Relaxed point defects in SiSe2 (I-42d)

Each is one defect in a periodic cell, named by the atoms that it adds and removes. Nearby atoms may have rearranged, and its site needn't be the most stable one. Unless it was free, the lattice is the bulk crystal's, which may come from another functional.

As in place of one Se atom (AsSe31Si16, charge +1), relaxed in r2SCAN:
48
Lattice="-11.7829 0 0 0 -11.7829 0 -5.8914 -5.8914 9.1496" pbc="T T T"
Si -5.922 -11.766 0.004
As -10.736 -9.709 0.803
Se -0.861 -7.967 0.868
Se -7.237 -7.343 1.143
Se -4.558 -4.421 1.136
Se -7.238 -1.479 1.132
Se -4.584 -10.321 1.173
Se -10.438 -4.496 1.231
Se -1.355 -1.428 1.169
Si -5.913 -8.824 2.279
Si -11.8 -2.935 2.275
Si -5.898 -2.946 2.267
Si -11.684 -8.954 2.781
Se -10.289 -13.39 3.372
Se -4.432 -13.391 3.409
Se -7.434 -10.158 3.376
Se -4.408 -7.479 3.384
Se -13.274 -4.278 3.396
Se -7.353 -4.283 3.421
Se -13.315 -10.213 3.649
Se -10.333 -7.455 3.75
Si -8.838 -2.955 4.539
Si -2.963 -2.934 4.544
Si -8.767 -8.86 4.691
Si -3.025 -8.769 4.655
Se -13.369 -13.255 5.643
Se -10.207 -4.442 5.626
Se -7.489 -13.298 5.711
Se -4.304 -4.382 5.719
Se -10.093 -10.333 5.834
Se -4.318 -10.274 5.758
Se -7.461 -7.386 5.809
Se -13.469 -7.324 5.797
Si -14.632 -11.705 6.77
Si -8.925 -5.934 6.806
Si -8.816 -11.891 6.914
Si -14.769 -5.807 6.916
Se -7.51 -16.348 7.917
Se -16.047 -13.075 7.889
Se -13.27 -16.278 8.04
Se -10.318 -13.182 8.041
Se -13.177 -10.417 7.958
Se -10.381 -7.23 7.988
Se -16.204 -7.099 8.149
Se -7.382 -10.603 8.186
Si -6.016 -17.566 9.133
Si -17.509 -11.845 9.105
Si -11.772 -11.788 9.143

As in place of one Se atom (AsSe31Si16, atomic moments summing to 0.5 μB), loosely relaxed in r2SCAN:
48
Lattice="-11.7829 0 0 0 -11.7829 0 -5.8914 -5.8914 9.1496" pbc="T T T"
Si -5.905 -11.757 0.004
Si -11.761 -5.911 0.001
Si -5.869 -5.884 0.001
Se -1.283 -7.411 1.126
Se -10.44 -4.434 1.148
Se -4.546 -4.41 1.143
Se -7.213 -1.473 1.138
Se -1.332 -1.507 1.1
Se -4.571 -10.302 1.156
Se -7.198 -7.35 1.156
As -10.332 -10.483 1.286
Si -11.722 -8.859 2.304
Si -5.873 -8.814 2.31
Si -11.791 -2.957 2.263
Si -5.876 -2.934 2.282
Se -10.32 -13.389 3.404
Se -4.392 -13.391 3.418
Se -13.228 -10.178 3.438
Se -4.376 -7.499 3.433
Se -13.241 -4.285 3.432
Se -7.355 -4.252 3.428
Se -7.323 -10.137 3.483
Se -10.301 -7.475 3.473
Si -8.83 -14.703 4.564
Si -14.697 -8.845 4.574
Si -8.82 -8.8 4.596
Si -14.717 -2.951 4.565
Se -13.379 -13.278 5.719
Se -7.5 -13.238 5.704
Se -10.145 -10.294 5.727
Se -4.24 -10.333 5.711
Se -13.381 -7.369 5.724
Se -10.159 -4.392 5.714
Se -4.267 -4.43 5.697
Se -7.499 -7.342 5.753
Si -14.698 -11.801 6.864
Si -8.819 -11.77 6.865
Si -14.738 -5.913 6.851
Si -8.824 -5.849 6.873
Se -16.234 -7.266 7.911
Se -13.306 -16.337 8.03
Se -7.346 -16.315 8.022
Se -16.171 -13.13 8.013
Se -10.279 -13.104 8.016
Se -13.232 -10.456 7.998
Se -7.329 -10.46 8.008
Se -10.316 -7.176 7.998
Si -5.874 -5.915 9.117

As in place of one Se atom (AsSe63Si32, charge -1), relaxed in r2SCAN:
96
Lattice="0 -11.7829 -9.1496 -11.7829 0 -9.1496 11.7829 0 -9.1496" pbc="T T T"
Se -1.474 -10.148 -24.042
Se -4.267 -10.303 -21.716
Se 1.628 -10.319 -21.736
Se -1.623 -7.363 -21.736
Si -2.945 -11.78 -20.585
Si -2.943 -5.898 -20.586
Se -7.34 -10.47 -19.468
Se -1.465 -10.453 -19.444
Se 4.414 -10.46 -19.435
Se -4.424 -7.222 -19.446
Se 1.47 -7.215 -19.448
Se -1.478 -4.564 -19.438
Si -5.894 -5.897 -18.295
Si 0.001 -5.891 -18.298
Si -11.689 -11.72 -18.232
As -10.277 -10.307 -17.161
Se -4.562 -10.307 -17.16
Se 1.332 -10.308 -17.159
Se 7.223 -10.308 -17.159
Se -1.327 -7.373 -17.159
Se 4.569 -7.368 -17.165
Se -4.563 -4.418 -17.162
Se -1.311 -1.508 -17.213
Se -7.223 -7.365 -17.15
Se 1.327 -4.432 -17.147
Si -11.692 -8.904 -16.081
Si -5.885 -8.833 -16.007
Si 0.003 -8.838 -16.012
Si 5.897 -8.836 -16.012
Si -5.884 -2.946 -16.011
Si -0.005 -2.928 -16.03
Se -1.465 -10.167 -14.869
Se 4.413 -10.159 -14.878
Se -4.397 -7.502 -14.883
Se 1.476 -7.509 -14.874
Se 7.349 -7.509 -14.856
Se -7.362 -4.274 -14.878
Se -1.457 -4.269 -14.862
Se 4.414 -4.265 -14.876
Se -4.408 -1.62 -14.874
Se 1.485 -1.603 -14.892
Se -7.341 -10.148 -14.845
Se -10.337 -7.498 -14.817
Si -8.849 -8.818 -13.734
Si -2.944 -8.841 -13.727
Si 2.946 -8.836 -13.721
Si 8.848 -8.85 -13.744
Si -8.828 -2.944 -13.728
Si -2.936 -2.949 -13.731
Si 2.931 -2.938 -13.736
Se -4.266 -10.317 -12.594
Se 1.626 -10.297 -12.573
Se -7.506 -7.374 -12.559
Se -1.622 -7.37 -12.579
Se 4.27 -7.353 -12.587
Se -10.149 -4.417 -12.58
Se -4.262 -4.417 -12.579
Se 1.622 -4.416 -12.579
Se 7.516 -4.417 -12.579
Se -7.507 -1.457 -12.609
Se -1.622 -1.464 -12.589
Se 4.271 -1.48 -12.582
Si -2.933 -11.772 -11.417
Si -8.828 -5.892 -11.434
Si -2.935 -5.889 -11.432
Si 2.931 -5.898 -11.427
Si -8.849 -0.017 -11.429
Si 2.947 -0.001 -11.441
Se -1.47 -10.474 -10.27
Se -4.411 -7.217 -10.292
Se 1.486 -7.235 -10.27
Se -7.361 -4.562 -10.285
Se -1.454 -4.569 -10.304
Se 4.415 -4.571 -10.289
Se -10.336 -1.34 -10.35
Se -4.399 -1.335 -10.281
Se 1.475 -1.326 -10.289
Se 7.348 -1.328 -10.308
Si -5.885 -5.892 -9.152
Si -5.885 -0.004 -9.155
Si -0.007 -5.912 -9.131
Si 0.002 0.001 -9.15
Si 5.896 -0.001 -9.149
Se -4.563 -4.416 -8.005
Se 1.325 -4.402 -8.021
Se -7.225 -1.467 -8.008
Se -1.328 -1.463 -8.001
Se 4.569 -1.466 -7.994
Se -1.313 -7.328 -7.944
Si -5.894 -2.939 -6.868
Si 0 -2.947 -6.865
Se -1.479 -4.274 -5.727
Se -4.422 -1.616 -5.719
Se 1.47 -1.623 -5.717
Si -2.943 -2.94 -4.576
Se -1.623 -1.473 -3.432
